Relaxed structures from a DFT study of an adlayer of C2H5 on Ir(111)

They can include metastable forms and reference structures, such as a clean host or a free molecule. Learned potentials proposed many of the starting structures, and made any amorphous part.

A slab (C6H15Ir96), relaxed in rev-vdW-DF2 with the first 64 atoms held:
117
Lattice="10.9144 0 0 -5.4572 9.4522 0 0 0 27.5" pbc="T T F"
Ir 1.364 0.788 6
Ir 4.093 0.788 6
Ir 6.822 0.788 6
Ir 9.55 0.788 6
Ir 0 3.151 6
Ir 2.729 3.151 6
Ir 5.457 3.151 6
Ir 8.186 3.151 6
Ir -1.364 5.514 6
Ir 1.364 5.514 6
Ir 4.093 5.514 6
Ir 6.822 5.514 6
Ir -2.729 7.877 6
Ir 0 7.877 6
Ir 2.729 7.877 6
Ir 5.457 7.877 6
Ir 0 0 8.228
Ir 2.729 0 8.228
Ir 5.457 0 8.228
Ir 8.186 0 8.228
Ir -1.364 2.363 8.228
Ir 1.364 2.363 8.228
Ir 4.093 2.363 8.228
Ir 6.822 2.363 8.228
Ir -2.729 4.726 8.228
Ir 0 4.726 8.228
Ir 2.729 4.726 8.228
Ir 5.457 4.726 8.228
Ir -4.093 7.089 8.228
Ir -1.364 7.089 8.228
Ir 1.364 7.089 8.228
Ir 4.093 7.089 8.228
Ir 0 1.575 10.456
Ir 2.729 1.575 10.456
Ir 5.457 1.575 10.456
Ir 8.186 1.575 10.456
Ir -1.364 3.938 10.456
Ir 1.364 3.938 10.456
Ir 4.093 3.938 10.456
Ir 6.822 3.938 10.456
Ir -2.729 6.301 10.456
Ir 0 6.301 10.456
Ir 2.729 6.301 10.456
Ir 5.457 6.301 10.456
Ir -4.093 8.665 10.456
Ir -1.364 8.665 10.456
Ir 1.364 8.665 10.456
Ir 4.093 8.665 10.456
Ir 1.364 0.788 12.684
Ir 4.093 0.788 12.684
Ir 6.822 0.788 12.684
Ir 9.55 0.788 12.684
Ir 0 3.151 12.684
Ir 2.729 3.151 12.684
Ir 5.457 3.151 12.684
Ir 8.186 3.151 12.684
Ir -1.364 5.514 12.684
Ir 1.364 5.514 12.684
Ir 4.093 5.514 12.684
Ir 6.822 5.514 12.684
Ir -2.729 7.877 12.684
Ir 0 7.877 12.684
Ir 2.729 7.877 12.684
Ir 5.457 7.877 12.684
Ir 2.736 0.006 14.918
Ir 4.089 2.35 14.914
Ir -1.359 2.354 14.9
Ir 1.382 2.352 14.908
Ir 6.818 2.357 14.899
Ir -2.729 4.725 14.889
Ir 0.009 4.722 14.899
Ir 2.737 4.722 14.893
Ir 5.46 4.731 14.913
Ir -1.361 7.092 14.898
Ir 1.372 7.102 14.916
Ir 4.104 7.081 14.908
Ir 6.816 7.08 14.91
Ir -5.451 9.445 14.895
Ir 0.01 9.445 14.908
Ir 2.72 9.436 14.914
Ir 0 1.569 17.069
Ir 5.478 1.576 17.069
Ir 8.199 1.58 17.074
Ir -1.357 3.932 17.084
Ir 1.37 3.941 17.073
Ir 4.092 3.938 17.068
Ir 6.844 3.924 17.07
Ir -2.707 6.287 17.072
Ir 0.002 6.284 17.073
Ir 2.738 6.282 17.066
Ir -1.355 8.642 17.067
Ir -4.092 8.664 17.068
Ir 4.113 8.662 17.069
Ir 2.741 1.571 17.235
Ir 5.47 6.297 17.239
Ir 1.374 8.66 17.228
C 2.747 1.51 19.367
C 5.453 6.239 19.371
C 1.36 8.603 19.362
H 2.805 0.445 19.641
H 5.593 5.182 19.645
H 1.336 7.535 19.633
H 1.756 1.881 19.673
H 4.432 6.527 19.668
H 0.397 9.041 19.667
H 8.006 0.932 19.811
H 4.856 1.926 19.778
H 3.815 3.37 19.788
H -3.399 6.789 19.834
H -4.521 8.172 19.78
H 3.493 8.879 19.764
C 3.851 2.297 20.05
C 6.486 7.109 20.067
C 2.515 9.307 20.052
H 3.752 2.22 21.149
H 2.419 9.21 21.15
H 6.355 7.05 21.164

A slab (C6H15Ir96), relaxed in rev-vdW-DF2 with the first 64 atoms held:
117
Lattice="10.9144 0 0 -5.4572 9.4522 0 0 0 27.5" pbc="T T F"
Ir 1.364 0.788 6
Ir 4.093 0.788 6
Ir 6.822 0.788 6
Ir 9.55 0.788 6
Ir 0 3.151 6
Ir 2.729 3.151 6
Ir 5.457 3.151 6
Ir 8.186 3.151 6
Ir -1.364 5.514 6
Ir 1.364 5.514 6
Ir 4.093 5.514 6
Ir 6.822 5.514 6
Ir -2.729 7.877 6
Ir 0 7.877 6
Ir 2.729 7.877 6
Ir 5.457 7.877 6
Ir 0 0 8.228
Ir 2.729 0 8.228
Ir 5.457 0 8.228
Ir 8.186 0 8.228
Ir -1.364 2.363 8.228
Ir 1.364 2.363 8.228
Ir 4.093 2.363 8.228
Ir 6.822 2.363 8.228
Ir -2.729 4.726 8.228
Ir 0 4.726 8.228
Ir 2.729 4.726 8.228
Ir 5.457 4.726 8.228
Ir -4.093 7.089 8.228
Ir -1.364 7.089 8.228
Ir 1.364 7.089 8.228
Ir 4.093 7.089 8.228
Ir 0 1.575 10.456
Ir 2.729 1.575 10.456
Ir 5.457 1.575 10.456
Ir 8.186 1.575 10.456
Ir -1.364 3.938 10.456
Ir 1.364 3.938 10.456
Ir 4.093 3.938 10.456
Ir 6.822 3.938 10.456
Ir -2.729 6.301 10.456
Ir 0 6.301 10.456
Ir 2.729 6.301 10.456
Ir 5.457 6.301 10.456
Ir -4.093 8.665 10.456
Ir -1.364 8.665 10.456
Ir 1.364 8.665 10.456
Ir 4.093 8.665 10.456
Ir 1.364 0.788 12.684
Ir 4.093 0.788 12.684
Ir 6.822 0.788 12.684
Ir 9.55 0.788 12.684
Ir 0 3.151 12.684
Ir 2.729 3.151 12.684
Ir 5.457 3.151 12.684
Ir 8.186 3.151 12.684
Ir -1.364 5.514 12.684
Ir 1.364 5.514 12.684
Ir 4.093 5.514 12.684
Ir 6.822 5.514 12.684
Ir -2.729 7.877 12.684
Ir 0 7.877 12.684
Ir 2.729 7.877 12.684
Ir 5.457 7.877 12.684
Ir 0.005 0.003 14.89
Ir 2.736 0.007 14.912
Ir 8.19 0.007 14.914
Ir 1.374 2.356 14.915
Ir 4.087 2.352 14.914
Ir 6.835 2.353 14.911
Ir 9.55 2.356 14.912
Ir -2.717 4.718 14.89
Ir 0.005 4.726 14.913
Ir 2.729 4.721 14.888
Ir 5.461 4.713 14.901
Ir -4.08 7.091 14.899
Ir -1.349 7.082 14.911
Ir 1.358 7.08 14.912
Ir 4.091 7.089 14.899
Ir 0.007 9.45 14.889
Ir 0.016 1.559 17.069
Ir 5.473 1.567 17.067
Ir -1.368 3.945 17.068
Ir 1.376 3.936 17.067
Ir 4.103 3.945 17.072
Ir 6.83 3.943 17.073
Ir -2.729 6.295 17.073
Ir 2.754 6.297 17.071
Ir 5.473 6.293 17.084
Ir 4.114 8.644 17.072
Ir -4.095 8.654 17.073
Ir -1.352 8.66 17.068
Ir 1.367 8.664 17.067
Ir 2.745 1.576 17.239
Ir 8.206 1.57 17.236
Ir 0.013 6.303 17.245
C 2.771 1.548 19.371
C 8.206 1.523 19.367
C 0.034 6.285 19.376
H 8.159 0.459 19.647
H 1.985 0.833 19.664
H 3.74 1.112 19.659
H 7.258 1.994 19.673
H -0.809 5.641 19.673
H 0.967 5.778 19.667
H -0.568 1.735 19.751
H -1.466 3.272 19.789
H 1.616 3.366 19.755
H 3.381 3.597 19.825
H -1 8.169 19.774
H 0.777 8.299 19.791
C 9.386 2.198 20.042
C 2.567 2.888 20.055
C -0.07 7.641 20.052
H 9.298 2.118 21.142
H 2.537 2.756 21.154
H -0.073 7.52 21.152

A slab (C8H20Ir96), relaxed in rev-vdW-DF2 with the first 64 atoms held:
124
Lattice="10.9144 0 0 -5.4572 9.4522 0 0 0 27.5" pbc="T T F"
Ir 1.364 0.788 6
Ir 4.093 0.788 6
Ir 6.822 0.788 6
Ir 9.55 0.788 6
Ir 0 3.151 6
Ir 2.729 3.151 6
Ir 5.457 3.151 6
Ir 8.186 3.151 6
Ir -1.364 5.514 6
Ir 1.364 5.514 6
Ir 4.093 5.514 6
Ir 6.822 5.514 6
Ir -2.729 7.877 6
Ir 0 7.877 6
Ir 2.729 7.877 6
Ir 5.457 7.877 6
Ir 0 0 8.228
Ir 2.729 0 8.228
Ir 5.457 0 8.228
Ir 8.186 0 8.228
Ir -1.364 2.363 8.228
Ir 1.364 2.363 8.228
Ir 4.093 2.363 8.228
Ir 6.822 2.363 8.228
Ir -2.729 4.726 8.228
Ir 0 4.726 8.228
Ir 2.729 4.726 8.228
Ir 5.457 4.726 8.228
Ir -4.093 7.089 8.228
Ir -1.364 7.089 8.228
Ir 1.364 7.089 8.228
Ir 4.093 7.089 8.228
Ir 0 1.575 10.456
Ir 2.729 1.575 10.456
Ir 5.457 1.575 10.456
Ir 8.186 1.575 10.456
Ir -1.364 3.938 10.456
Ir 1.364 3.938 10.456
Ir 4.093 3.938 10.456
Ir 6.822 3.938 10.456
Ir -2.729 6.301 10.456
Ir 0 6.301 10.456
Ir 2.729 6.301 10.456
Ir 5.457 6.301 10.456
Ir -4.093 8.665 10.456
Ir -1.364 8.665 10.456
Ir 1.364 8.665 10.456
Ir 4.093 8.665 10.456
Ir 1.364 0.788 12.684
Ir 4.093 0.788 12.684
Ir 6.822 0.788 12.684
Ir 9.55 0.788 12.684
Ir 0 3.151 12.684
Ir 2.729 3.151 12.684
Ir 5.457 3.151 12.684
Ir 8.186 3.151 12.684
Ir -1.364 5.514 12.684
Ir 1.364 5.514 12.684
Ir 4.093 5.514 12.684
Ir 6.822 5.514 12.684
Ir -2.729 7.877 12.684
Ir 0 7.877 12.684
Ir 2.729 7.877 12.684
Ir 5.457 7.877 12.684
Ir 2.735 0.006 14.914
Ir 4.089 2.349 14.911
Ir -1.358 2.369 14.914
Ir 1.376 2.355 14.903
Ir 6.826 2.359 14.894
Ir -2.717 4.718 14.903
Ir -0.004 4.712 14.911
Ir 2.733 4.722 14.894
Ir 5.464 4.732 14.914
Ir -1.36 7.085 14.894
Ir 1.371 7.095 14.914
Ir 4.105 7.081 14.903
Ir 6.818 7.075 14.911
Ir -5.453 9.448 14.894
Ir 0.012 9.444 14.903
Ir 2.725 9.438 14.911
Ir 0.01 1.558 17.063
Ir 5.476 1.572 17.066
Ir 8.187 1.573 17.066
Ir 1.383 3.935 17.066
Ir 4.094 3.936 17.066
Ir 6.831 3.921 17.062
Ir -2.71 6.298 17.066
Ir 0.001 6.299 17.066
Ir 2.738 6.284 17.062
Ir -1.355 8.647 17.062
Ir -4.092 8.662 17.066
Ir 4.111 8.661 17.066
Ir 2.738 1.572 17.239
Ir -1.356 3.935 17.239
Ir 5.466 6.298 17.239
Ir 1.373 8.661 17.239
C 2.735 1.505 19.371
C -1.366 3.87 19.371
C 5.463 6.23 19.37
C 1.368 8.592 19.37
H 2.811 0.44 19.642
H -1.282 2.806 19.643
H 5.54 5.164 19.641
H 1.457 7.527 19.641
H 1.737 1.855 19.681
H -2.368 4.211 19.677
H 4.465 6.578 19.68
H 0.364 8.928 19.678
H 7.843 1.026 19.802
H 4.835 1.948 19.795
H 3.777 3.378 19.802
H 0.728 4.329 19.802
H -0.34 5.752 19.802
H -3.352 6.673 19.794
H -4.41 8.103 19.802
H 3.459 9.06 19.802
C 3.825 2.306 20.064
C -0.285 4.681 20.066
C 6.552 7.031 20.063
C 2.445 9.407 20.066
H 3.72 2.226 21.163
H -0.394 4.602 21.165
H 6.449 6.949 21.162
H 2.336 9.328 21.164

A slab (C8H20Ir96), relaxed in rev-vdW-DF2 with the first 64 atoms held:
124
Lattice="10.9144 0 0 -5.4572 9.4522 0 0 0 27.5" pbc="T T F"
Ir 1.364 0.788 6
Ir 4.093 0.788 6
Ir 6.822 0.788 6
Ir 9.55 0.788 6
Ir 0 3.151 6
Ir 2.729 3.151 6
Ir 5.457 3.151 6
Ir 8.186 3.151 6
Ir -1.364 5.514 6
Ir 1.364 5.514 6
Ir 4.093 5.514 6
Ir 6.822 5.514 6
Ir -2.729 7.877 6
Ir 0 7.877 6
Ir 2.729 7.877 6
Ir 5.457 7.877 6
Ir 0 0 8.228
Ir 2.729 0 8.228
Ir 5.457 0 8.228
Ir 8.186 0 8.228
Ir -1.364 2.363 8.228
Ir 1.364 2.363 8.228
Ir 4.093 2.363 8.228
Ir 6.822 2.363 8.228
Ir -2.729 4.726 8.228
Ir 0 4.726 8.228
Ir 2.729 4.726 8.228
Ir 5.457 4.726 8.228
Ir -4.093 7.089 8.228
Ir -1.364 7.089 8.228
Ir 1.364 7.089 8.228
Ir 4.093 7.089 8.228
Ir 0 1.575 10.456
Ir 2.729 1.575 10.456
Ir 5.457 1.575 10.456
Ir 8.186 1.575 10.456
Ir -1.364 3.938 10.456
Ir 1.364 3.938 10.456
Ir 4.093 3.938 10.456
Ir 6.822 3.938 10.456
Ir -2.729 6.301 10.456
Ir 0 6.301 10.456
Ir 2.729 6.301 10.456
Ir 5.457 6.301 10.456
Ir -4.093 8.665 10.456
Ir -1.364 8.665 10.456
Ir 1.364 8.665 10.456
Ir 4.093 8.665 10.456
Ir 1.364 0.788 12.684
Ir 4.093 0.788 12.684
Ir 6.822 0.788 12.684
Ir 9.55 0.788 12.684
Ir 0 3.151 12.684
Ir 2.729 3.151 12.684
Ir 5.457 3.151 12.684
Ir 8.186 3.151 12.684
Ir -1.364 5.514 12.684
Ir 1.364 5.514 12.684
Ir 4.093 5.514 12.684
Ir 6.822 5.514 12.684
Ir -2.729 7.877 12.684
Ir 0 7.877 12.684
Ir 2.729 7.877 12.684
Ir 5.457 7.877 12.684
Ir 2.734 0.002 14.914
Ir 8.19 0.001 14.91
Ir 1.374 2.357 14.908
Ir 4.092 2.356 14.912
Ir 6.832 2.356 14.91
Ir 9.549 2.354 14.911
Ir -2.724 4.723 14.884
Ir 0.005 4.726 14.91
Ir 2.736 4.722 14.885
Ir 5.463 4.729 14.913
Ir -1.353 7.082 14.911
Ir 1.363 7.081 14.911
Ir 4.102 7.082 14.91
Ir 6.821 7.082 14.91
Ir -5.451 9.447 14.885
Ir 0.006 9.449 14.884
Ir 0.01 1.562 17.066
Ir 5.47 1.566 17.064
Ir -1.362 3.939 17.065
Ir 1.382 3.936 17.064
Ir 4.089 3.942 17.068
Ir 6.837 3.929 17.066
Ir -2.713 6.289 17.064
Ir 2.743 6.291 17.066
Ir -4.1 8.667 17.068
Ir -1.35 8.657 17.063
Ir 1.364 8.667 17.066
Ir 4.108 8.659 17.066
Ir 2.737 1.571 17.24
Ir 5.476 6.295 17.241
Ir 8.197 1.574 17.251
Ir 0.015 6.301 17.251
C 2.78 1.545 19.37
C 8.194 1.534 19.382
C 0.038 6.265 19.381
C 5.451 6.263 19.372
H 2.884 0.487 19.66
H 9.002 0.844 19.672
H 7.238 1.069 19.67
H 3.71 2.061 19.66
H 5.375 5.201 19.658
H -0.83 5.656 19.679
H 0.947 5.713 19.667
H 4.508 6.753 19.665
H 0.637 1.668 19.781
H 1.471 3.239 19.807
H -1.613 3.376 19.782
H 7.531 3.567 19.83
H -3.322 6.451 19.773
H -4.205 7.995 19.804
H -0.9 8.196 19.798
H 0.879 8.235 19.806
C 1.581 2.171 20.061
C 8.358 2.877 20.072
C 6.634 6.923 20.058
C 0.002 7.618 20.069
H 1.687 2.095 21.16
H 8.377 2.745 21.17
H 6.536 6.843 21.157
H -0.001 7.49 21.168

A slab (C8H20Ir96), relaxed in rev-vdW-DF2 with the first 64 atoms held:
124
Lattice="10.9144 0 0 -5.4572 9.4522 0 0 0 27.5" pbc="T T F"
Ir 1.364 0.788 6
Ir 4.093 0.788 6
Ir 6.822 0.788 6
Ir 9.55 0.788 6
Ir 0 3.151 6
Ir 2.729 3.151 6
Ir 5.457 3.151 6
Ir 8.186 3.151 6
Ir -1.364 5.514 6
Ir 1.364 5.514 6
Ir 4.093 5.514 6
Ir 6.822 5.514 6
Ir -2.729 7.877 6
Ir 0 7.877 6
Ir 2.729 7.877 6
Ir 5.457 7.877 6
Ir 0 0 8.228
Ir 2.729 0 8.228
Ir 5.457 0 8.228
Ir 8.186 0 8.228
Ir -1.364 2.363 8.228
Ir 1.364 2.363 8.228
Ir 4.093 2.363 8.228
Ir 6.822 2.363 8.228
Ir -2.729 4.726 8.228
Ir 0 4.726 8.228
Ir 2.729 4.726 8.228
Ir 5.457 4.726 8.228
Ir -4.093 7.089 8.228
Ir -1.364 7.089 8.228
Ir 1.364 7.089 8.228
Ir 4.093 7.089 8.228
Ir 0 1.575 10.456
Ir 2.729 1.575 10.456
Ir 5.457 1.575 10.456
Ir 8.186 1.575 10.456
Ir -1.364 3.938 10.456
Ir 1.364 3.938 10.456
Ir 4.093 3.938 10.456
Ir 6.822 3.938 10.456
Ir -2.729 6.301 10.456
Ir 0 6.301 10.456
Ir 2.729 6.301 10.456
Ir 5.457 6.301 10.456
Ir -4.093 8.665 10.456
Ir -1.364 8.665 10.456
Ir 1.364 8.665 10.456
Ir 4.093 8.665 10.456
Ir 1.364 0.788 12.684
Ir 4.093 0.788 12.684
Ir 6.822 0.788 12.684
Ir 9.55 0.788 12.684
Ir 0 3.151 12.684
Ir 2.729 3.151 12.684
Ir 5.457 3.151 12.684
Ir 8.186 3.151 12.684
Ir -1.364 5.514 12.684
Ir 1.364 5.514 12.684
Ir 4.093 5.514 12.684
Ir 6.822 5.514 12.684
Ir -2.729 7.877 12.684
Ir 0 7.877 12.684
Ir 2.729 7.877 12.684
Ir 5.457 7.877 12.684
Ir 2.736 0.006 14.914
Ir 4.089 2.349 14.911
Ir -1.357 2.369 14.914
Ir 1.376 2.355 14.903
Ir 6.826 2.359 14.894
Ir -2.716 4.718 14.903
Ir -0.004 4.712 14.911
Ir 2.733 4.722 14.894
Ir 5.464 4.732 14.914
Ir -1.36 7.085 14.894
Ir 1.371 7.095 14.914
Ir 4.105 7.081 14.903
Ir 6.818 7.075 14.911
Ir -5.453 9.448 14.894
Ir 0.012 9.444 14.903
Ir 2.725 9.439 14.911
Ir 0.01 1.558 17.063
Ir 5.476 1.573 17.066
Ir 8.188 1.573 17.066
Ir 1.383 3.936 17.066
Ir 4.095 3.936 17.066
Ir 6.831 3.921 17.063
Ir -2.71 6.299 17.066
Ir 0.002 6.299 17.066
Ir 2.739 6.284 17.062
Ir -1.354 8.647 17.062
Ir -4.091 8.662 17.066
Ir 4.112 8.662 17.066
Ir 2.739 1.572 17.239
Ir -1.354 3.936 17.239
Ir 5.467 6.298 17.239
Ir 1.374 8.662 17.239
C 2.733 1.506 19.371
C -1.361 3.871 19.371
C 5.461 6.233 19.371
C 1.367 8.597 19.371
H 2.812 0.441 19.642
H -1.283 2.806 19.643
H 5.541 5.168 19.643
H 1.441 7.532 19.643
H 1.733 1.852 19.679
H -2.361 4.217 19.678
H 4.46 6.578 19.678
H 0.368 8.947 19.678
H 7.866 1.019 19.803
H 4.829 1.958 19.8
H 3.766 3.384 19.802
H 0.735 4.321 19.801
H -0.327 5.748 19.802
H -3.358 6.686 19.802
H -4.421 8.112 19.801
H 3.465 9.04 19.8
C 3.817 2.312 20.065
C -0.276 4.676 20.066
C 6.544 7.041 20.066
C 2.455 9.399 20.066
H 3.71 2.233 21.164
H -0.385 4.597 21.164
H 6.436 6.962 21.164
H 2.347 9.319 21.164

A slab (C8H20Ir96), relaxed in rev-vdW-DF2 with the first 64 atoms held:
124
Lattice="10.9144 0 0 -5.4572 9.4522 0 0 0 27.5" pbc="T T F"
Ir 1.364 0.788 6
Ir 4.093 0.788 6
Ir 6.822 0.788 6
Ir 9.55 0.788 6
Ir 0 3.151 6
Ir 2.729 3.151 6
Ir 5.457 3.151 6
Ir 8.186 3.151 6
Ir -1.364 5.514 6
Ir 1.364 5.514 6
Ir 4.093 5.514 6
Ir 6.822 5.514 6
Ir -2.729 7.877 6
Ir 0 7.877 6
Ir 2.729 7.877 6
Ir 5.457 7.877 6
Ir 0 0 8.228
Ir 2.729 0 8.228
Ir 5.457 0 8.228
Ir 8.186 0 8.228
Ir -1.364 2.363 8.228
Ir 1.364 2.363 8.228
Ir 4.093 2.363 8.228
Ir 6.822 2.363 8.228
Ir -2.729 4.726 8.228
Ir 0 4.726 8.228
Ir 2.729 4.726 8.228
Ir 5.457 4.726 8.228
Ir -4.093 7.089 8.228
Ir -1.364 7.089 8.228
Ir 1.364 7.089 8.228
Ir 4.093 7.089 8.228
Ir 0 1.575 10.456
Ir 2.729 1.575 10.456
Ir 5.457 1.575 10.456
Ir 8.186 1.575 10.456
Ir -1.364 3.938 10.456
Ir 1.364 3.938 10.456
Ir 4.093 3.938 10.456
Ir 6.822 3.938 10.456
Ir -2.729 6.301 10.456
Ir 0 6.301 10.456
Ir 2.729 6.301 10.456
Ir 5.457 6.301 10.456
Ir -4.093 8.665 10.456
Ir -1.364 8.665 10.456
Ir 1.364 8.665 10.456
Ir 4.093 8.665 10.456
Ir 1.364 0.788 12.684
Ir 4.093 0.788 12.684
Ir 6.822 0.788 12.684
Ir 9.55 0.788 12.684
Ir 0 3.151 12.684
Ir 2.729 3.151 12.684
Ir 5.457 3.151 12.684
Ir 8.186 3.151 12.684
Ir -1.364 5.514 12.684
Ir 1.364 5.514 12.684
Ir 4.093 5.514 12.684
Ir 6.822 5.514 12.684
Ir -2.729 7.877 12.684
Ir 0 7.877 12.684
Ir 2.729 7.877 12.684
Ir 5.457 7.877 12.684
Ir 2.736 0.006 14.913
Ir -1.357 2.369 14.914
Ir 1.377 2.355 14.902
Ir 4.09 2.351 14.911
Ir 6.826 2.361 14.895
Ir -2.715 4.718 14.905
Ir -0.004 4.713 14.911
Ir 2.733 4.722 14.892
Ir 5.465 4.734 14.914
Ir -1.361 7.085 14.895
Ir 1.37 7.096 14.913
Ir 4.104 7.082 14.899
Ir 6.819 7.075 14.914
Ir -5.452 9.447 14.892
Ir 0.01 9.444 14.905
Ir 2.724 9.44 14.91
Ir 0.014 1.551 17.059
Ir 5.475 1.572 17.066
Ir 8.185 1.573 17.065
Ir 1.386 3.937 17.062
Ir 4.097 3.938 17.067
Ir 6.829 3.923 17.065
Ir -2.711 6.297 17.072
Ir 0.001 6.3 17.066
Ir 2.737 6.285 17.06
Ir -1.355 8.647 17.065
Ir -4.087 8.657 17.068
Ir 4.111 8.663 17.062
Ir 2.739 1.573 17.237
Ir -1.345 3.929 17.238
Ir 5.462 6.298 17.243
Ir 1.374 8.661 17.239
C 2.725 1.531 19.37
C -1.244 3.755 19.362
C 5.384 6.365 19.372
C 1.362 8.6 19.372
H 2.727 0.466 19.65
H -1.017 2.699 19.58
H 5.422 7.432 19.645
H 1.484 7.54 19.645
H 1.752 1.95 19.673
H -2.267 3.95 19.715
H 4.387 5.987 19.652
H 0.347 8.904 19.673
H 7.785 1.066 19.79
H 4.85 1.853 19.782
H 3.878 3.341 19.792
H 0.794 4.436 19.769
H 6.46 4.521 19.826
H -0.427 5.728 19.841
H -3.436 5.984 19.848
H 3.435 9.126 19.821
C 7.867 0 20.068
C 3.863 2.268 20.056
C -0.247 4.662 20.064
C 6.475 5.593 20.092
H 3.761 2.194 21.155
H -0.32 4.531 21.16
H 6.341 5.668 21.188
H 2.29 9.384 21.166

A slab (C10H25Ir96), relaxed in rev-vdW-DF2 with the first 64 atoms held:
131
Lattice="10.9144 0 0 -5.4572 9.4522 0 0 0 27.5" pbc="T T F"
Ir 1.364 0.788 6
Ir 4.093 0.788 6
Ir 6.822 0.788 6
Ir 9.55 0.788 6
Ir 0 3.151 6
Ir 2.729 3.151 6
Ir 5.457 3.151 6
Ir 8.186 3.151 6
Ir -1.364 5.514 6
Ir 1.364 5.514 6
Ir 4.093 5.514 6
Ir 6.822 5.514 6
Ir -2.729 7.877 6
Ir 0 7.877 6
Ir 2.729 7.877 6
Ir 5.457 7.877 6
Ir 0 0 8.228
Ir 2.729 0 8.228
Ir 5.457 0 8.228
Ir 8.186 0 8.228
Ir -1.364 2.363 8.228
Ir 1.364 2.363 8.228
Ir 4.093 2.363 8.228
Ir 6.822 2.363 8.228
Ir -2.729 4.726 8.228
Ir 0 4.726 8.228
Ir 2.729 4.726 8.228
Ir 5.457 4.726 8.228
Ir -4.093 7.089 8.228
Ir -1.364 7.089 8.228
Ir 1.364 7.089 8.228
Ir 4.093 7.089 8.228
Ir 0 1.575 10.456
Ir 2.729 1.575 10.456
Ir 5.457 1.575 10.456
Ir 8.186 1.575 10.456
Ir -1.364 3.938 10.456
Ir 1.364 3.938 10.456
Ir 4.093 3.938 10.456
Ir 6.822 3.938 10.456
Ir -2.729 6.301 10.456
Ir 0 6.301 10.456
Ir 2.729 6.301 10.456
Ir 5.457 6.301 10.456
Ir -4.093 8.665 10.456
Ir -1.364 8.665 10.456
Ir 1.364 8.665 10.456
Ir 4.093 8.665 10.456
Ir 1.364 0.788 12.684
Ir 4.093 0.788 12.684
Ir 6.822 0.788 12.684
Ir 9.55 0.788 12.684
Ir 0 3.151 12.684
Ir 2.729 3.151 12.684
Ir 5.457 3.151 12.684
Ir 8.186 3.151 12.684
Ir -1.364 5.514 12.684
Ir 1.364 5.514 12.684
Ir 4.093 5.514 12.684
Ir 6.822 5.514 12.684
Ir -2.729 7.877 12.684
Ir 0 7.877 12.684
Ir 2.729 7.877 12.684
Ir 5.457 7.877 12.684
Ir 0.018 0.001 14.909
Ir 8.198 0.023 14.906
Ir 1.363 2.357 14.889
Ir 4.099 2.366 14.903
Ir 6.838 2.359 14.903
Ir 9.545 2.368 14.936
Ir -2.713 4.724 14.914
Ir -0.01 4.718 14.914
Ir 2.743 4.713 14.897
Ir 5.463 4.714 14.914
Ir -4.082 7.096 14.907
Ir -1.364 7.102 14.899
Ir 1.368 7.084 14.89
Ir 4.105 7.087 14.881
Ir -2.722 9.439 14.931
Ir -0.01 9.449 14.906
Ir 5.467 1.583 17.042
Ir 1.389 8.64 17.044
Ir 4.106 8.642 17.048
Ir 0.016 1.576 17.067
Ir 2.722 1.588 17.061
Ir 1.383 3.93 17.058
Ir 6.838 3.937 17.065
Ir -2.72 6.318 17.063
Ir 0.021 6.31 17.058
Ir 2.741 6.3 17.056
Ir 5.46 6.295 17.059
Ir 8.179 1.543 17.235
Ir 4.098 3.936 17.24
Ir -1.354 3.962 17.219
Ir -4.105 8.665 17.247
Ir -1.322 8.668 17.229
C -1.204 4.216 19.335
C -1.004 9.017 19.317
H 5.275 0.296 19.414
C 8.034 1.307 19.354
C 4.155 3.896 19.371
C -4.32 8.617 19.369
H -0.435 4.982 19.52
H 7.073 1.761 19.647
H 5.734 7.962 19.582
H 1.882 8.69 19.571
H 3.546 0.079 19.66
H 0.066 1.044 19.668
H 4.25 2.836 19.66
H -0.795 3.269 19.722
H 5.091 4.403 19.657
H -2.869 5.579 19.703
H -3.427 8.099 19.747
H 3.64 8.874 19.681
H 8.834 1.935 19.764
H 2.015 4.045 19.801
H 2.87 5.605 19.822
H 0.182 7.255 19.843
H 1.817 1.181 19.908
H 7.611 3.874 19.868
C 2.681 9.361 19.935
C -2.494 4.599 20.044
C 0.955 0.509 20.055
C 2.967 4.535 20.074
H -1.552 7.094 20.187
C -0.714 7.802 20.183
H 2.604 9.395 21.039
H 0.81 0.375 21.144
H -2.332 4.664 21.137
H 3.082 4.454 21.172
H -0.535 8.116 21.229
